Relaxed surfaces of Sr4Sb2Te (I-42d)

Miller indices refer to the conventional cell with roughly a = 9.9 Å, c = 9.9 Å. A slab's termination, or an adsorbate's site, needn't be the most stable one. Unless it was free, the lattice is the bulk crystal's, which may come from another functional.

A (100) slab (12 Sb, 24 Sr and 6 Te atoms), relaxed in r2SCAN+rVV10 with the first 19 atoms held:
42
Lattice="9.9507 0 0 0 9.9329 0 0 0 30.3261" pbc="T T F"
Te 0 2.483 11.941
Te 4.975 4.966 11.941
Sr 3.222 1.904 12.675
Sr 1.754 5.545 12.675
Sb 2.488 8.691 13.246
Sr 5.71 8.029 13.695
Sr 9.217 9.354 13.695
Sb 6.281 1.242 14.429
Sb 8.645 6.208 14.429
Sr 9.217 3.062 15.163
Sr 5.71 4.388 15.163
Sb 2.488 3.725 15.611
Sr 3.222 0.579 16.182
Sr 1.754 6.871 16.182
Te 0 0 16.917
Te 4.975 7.45 16.917
Sr 6.729 0.579 17.651
Sr 8.197 6.871 17.651
Sb 7.463 3.725 18.222
Sr 8.713 6.857 7.901
Sb 7.569 3.95 8.326
Sr 0.695 3.197 8.844
Sr 4.434 4.267 8.775
Sb 1.698 6.28 9.225
Sb 3.448 1.281 9.386
Sr 4.358 8.145 10.145
Sr 0.896 9.332 10.354
Sb 7.632 8.564 10.559
Sr 6.747 1.744 10.802
Sr 8.105 5.417 11.305
Sr 0.661 3.055 18.626
Sr 4.314 4.399 18.625
Sb 3.509 1.267 19.621
Sb 1.468 6.188 19.62
Sr 4.401 7.922 20.246
Sr 0.576 9.463 20.243
Sb 7.464 8.691 20.393
Sr 6.529 1.904 21.129
Sr 8.401 5.547 21.131
Te 9.602 2.46 21.904
Sr 2.489 3.726 21.865
Te 5.324 4.991 21.901

A (100) slab (12 Sb, 24 Sr and 6 Te atoms), relaxed in r2SCAN+rVV10 with the first 17 atoms held:
42
Lattice="9.9507 0 0 0 9.9329 0 0 0 29.8775" pbc="T T F"
Sb 7.463 3.725 12.227
Sr 0.734 3.062 12.675
Sr 4.241 4.388 12.675
Sb 3.67 1.242 13.409
Sb 1.305 6.208 13.409
Sr 4.241 8.029 14.143
Sr 0.734 9.354 14.143
Sb 7.463 8.691 14.592
Sr 6.729 1.904 15.163
Sr 8.197 5.545 15.163
Te 0 2.483 15.897
Te 4.975 4.966 15.897
Sr 3.222 1.904 16.631
Sr 1.754 5.545 16.631
Sb 2.488 8.691 17.202
Sr 5.71 8.029 17.651
Sr 9.217 9.354 17.651
Sr 5.676 8.097 7.867
Sr 9.251 9.286 7.867
Sb 6.585 1.159 8.342
Sb 8.342 6.291 8.342
Sr 9.242 3.234 9.191
Sr 5.684 4.216 9.191
Sb 2.488 3.725 9.662
Sr 3.304 0.721 10.209
Sr 1.672 6.729 10.209
Te 4.832 7.518 10.871
Te 0.143 9.864 10.871
Sr 6.8 0.565 11.676
Sr 8.126 6.885 11.676
Sb 6.309 1.254 18.325
Sb 8.617 6.196 18.325
Sr 9.287 3.115 19.308
Sr 5.639 4.335 19.308
Sb 2.488 3.725 19.371
Sr 3.114 0.623 20.101
Sr 1.861 6.827 20.101
Te 4.92 7.902 21.013
Te 0.055 9.481 21.013
Sr 6.997 0.68 21.449
Sr 7.929 6.769 21.449
Sb 7.463 3.725 22.016

A (112) slab (12 Sb, 24 Sr and 6 Te atoms), relaxed in r2SCAN+rVV10 with the first 18 atoms held:
42
Lattice="8.6124 0 0 0 14.0724 0 0 0 27.2254" pbc="T T F"
Sr 7.415 5.277 11.41
Sr 3.109 12.314 11.41
Sr 0.319 0.721 11.757
Sr 4.625 2.797 11.757
Sr 1.931 8.795 12.242
Sr 6.237 8.795 12.242
Sb 4.253 6.2 12.831
Sb 8.559 11.39 12.831
Sb 2.887 0.836 13.796
Sb 7.193 2.682 13.796
Sr 1.75 4.239 13.786
Sr 6.056 13.351 13.786
Te 8.592 7.036 14.328
Te 4.286 10.554 14.328
Sr 5.973 5.277 15.468
Sr 1.667 12.313 15.468
Sr 3.182 7.757 15.815
Sr 7.489 9.833 15.815
Sr 6.271 7.34 7.947
Sr 1.965 10.25 7.947
Sr 3.391 1.621 8.404
Sr 7.697 1.897 8.404
Sb 5.475 4.251 8.559
Sb 1.169 13.34 8.559
Sb 0.168 8.068 9.592
Sb 4.474 9.522 9.592
Sr 3.062 6.205 9.776
Sr 7.369 11.386 9.776
Te 5.668 0.069 10.199
Te 1.362 3.45 10.199
Sr 4.774 1.698 16.646
Sr 0.468 1.82 16.646
Sb 2.701 4.491 16.853
Sb 7.007 13.1 16.853
Sb 5.799 7.995 17.801
Sb 1.492 9.596 17.801
Sr 0.139 6.501 17.898
Sr 4.445 11.09 17.898
Te 6.996 3.669 18.335
Te 2.69 13.921 18.335
Sr 4.568 5.477 19.174
Sr 0.262 12.114 19.174

A (211) slab (12 Sb, 24 Sr and 6 Te atoms), relaxed in r2SCAN+rVV10 with the first 16 atoms held:
42
Lattice="8.6124 0 0 -0.0206 14.0598 0 0 0 27.5259" pbc="T T F"
Sr 1.771 5.174 11.704
Sr 5.993 7.149 11.761
Sr 3.373 13.143 12.36
Sr 7.679 13.142 12.36
Te 1.442 1.769 12.839
Sb 5.771 10.513 12.814
Sr 3.203 8.691 13.734
Sr 7.436 3.636 13.791
Sb 4.273 5.328 13.879
Te 0 7.043 13.854
Sb 5.716 0.892 14.312
Sb 1.465 11.437 14.412
Sr 3.213 2.7 15.532
Sr 7.509 9.73 15.532
Sr 0.265 0.124 15.822
Sr 4.635 12.208 15.765
Sr 3.382 0.468 7.999
Sr 4.837 5.882 8.53
Sr 0.565 6.197 8.467
Sb 2.631 3.526 8.646
Te 6.899 8.493 8.649
Sr 0.12 1.669 9.715
Sr 4.54 10.593 9.708
Sb 1.514 12.588 9.703
Te 5.794 13.956 9.85
Sb 2.839 7.845 10.273
Sb 7.198 4.438 10.428
Sr 0.312 9.816 11.015
Sr 4.619 2.659 11.364
Sr 6.166 6.24 16.319
Sr 2.009 6.209 16.725
Te 4.153 8.94 16.939
Sb 0.012 3.432 17.063
Sr 5.97 1.413 17.758
Sr 1.493 10.859 17.825
Te 2.934 13.934 17.936
Sb 7.193 12.399 17.978
Sb 8.41 7.944 18.441
Sb 4.411 4.354 18.519
Sr 2.053 2.48 19.312
Sr 6.074 9.831 19.298
Sr 7.337 5.161 19.534

A (001) slab (24 Sb, 48 Sr and 12 Te atoms), relaxed in r2SCAN+rVV10 with the first 38 atoms held:
84
Lattice="9.9507 0 0 0 19.9014 0 0 0 30.2993" pbc="T T F"
Sr 0.734 1.754 12.088
Sr 9.217 8.197 12.088
Sr 0.734 11.704 12.088
Sr 9.217 18.148 12.088
Te 0 4.975 12.666
Te 0 14.926 12.666
Sr 6.729 4.241 13.245
Sr 3.222 5.71 13.245
Sr 6.729 14.192 13.245
Sr 3.222 15.66 13.245
Sb 3.67 2.488 13.908
Sb 6.281 7.463 13.908
Sb 3.67 12.438 13.908
Sb 6.281 17.414 13.908
Sr 6.729 0.734 14.571
Sr 3.222 9.217 14.571
Sr 6.729 10.685 14.571
Sr 3.222 19.167 14.571
Te 0 0 15.15
Te 0 9.951 15.15
Sr 0.734 3.222 15.729
Sr 9.217 6.729 15.729
Sr 0.734 13.172 15.729
Sr 9.217 16.68 15.729
Sb 7.463 3.67 16.391
Sb 2.488 6.281 16.391
Sb 7.463 13.621 16.391
Sb 2.488 16.231 16.391
Sr 4.241 3.222 17.054
Sr 5.71 6.729 17.054
Sr 4.241 13.172 17.054
Sr 5.71 16.68 17.054
Te 4.975 0 17.633
Te 4.975 9.951 17.633
Sr 8.197 0.734 18.212
Sr 1.754 9.217 18.212
Sr 8.197 10.685 18.212
Sr 1.754 19.167 18.212
Te 4.977 0.003 7.891
Sr 8.079 0.468 8.392
Sr 1.666 9.309 8.447
Sr 8.285 10.594 8.442
Sr 1.871 19.432 8.387
Sb 0.87 2.553 8.841
Sb 8.89 7.48 8.836
Sb 1.06 12.418 8.835
Sb 9.082 17.353 8.841
Sr 8.117 4.255 9.653
Sr 1.721 5.521 9.685
Sr 8.231 14.384 9.693
Sr 1.83 15.646 9.665
Te 4.934 4.997 10.306
Te 5.016 14.904 10.294
Sr 4.261 1.798 10.573
Sr 5.685 18.1 10.582
Sr 5.775 8.051 10.769
Sr 4.178 11.854 10.775
Sb 2.596 8.686 11.367
Sb 7.355 11.202 11.363
Sb 7.436 1.325 11.476
Sb 2.512 18.594 11.472
Sb 1.3 12.422 18.831
Sb 8.647 17.416 18.843
Sb 1.267 2.64 18.941
Sb 8.685 7.329 18.924
Sr 8.071 4.149 19.539
Sr 1.889 5.803 19.546
Sr 8.129 14.239 19.714
Sr 1.819 15.617 19.702
Te 4.98 4.983 20.007
Te 4.973 14.919 19.976
Sr 4.384 1.756 20.596
Sr 5.563 8.193 20.605
Sr 5.66 18.114 20.639
Sr 4.289 11.746 20.654
Sb 7.368 10.882 21.436
Sb 2.579 18.966 21.437
Sb 7.477 1.027 21.467
Sb 2.472 8.926 21.465
Sr 0.614 1.606 21.847
Sr 9.334 8.341 21.838
Sr 0.474 11.866 21.906
Sr 9.475 17.979 21.911
Te 0.01 14.919 22.414
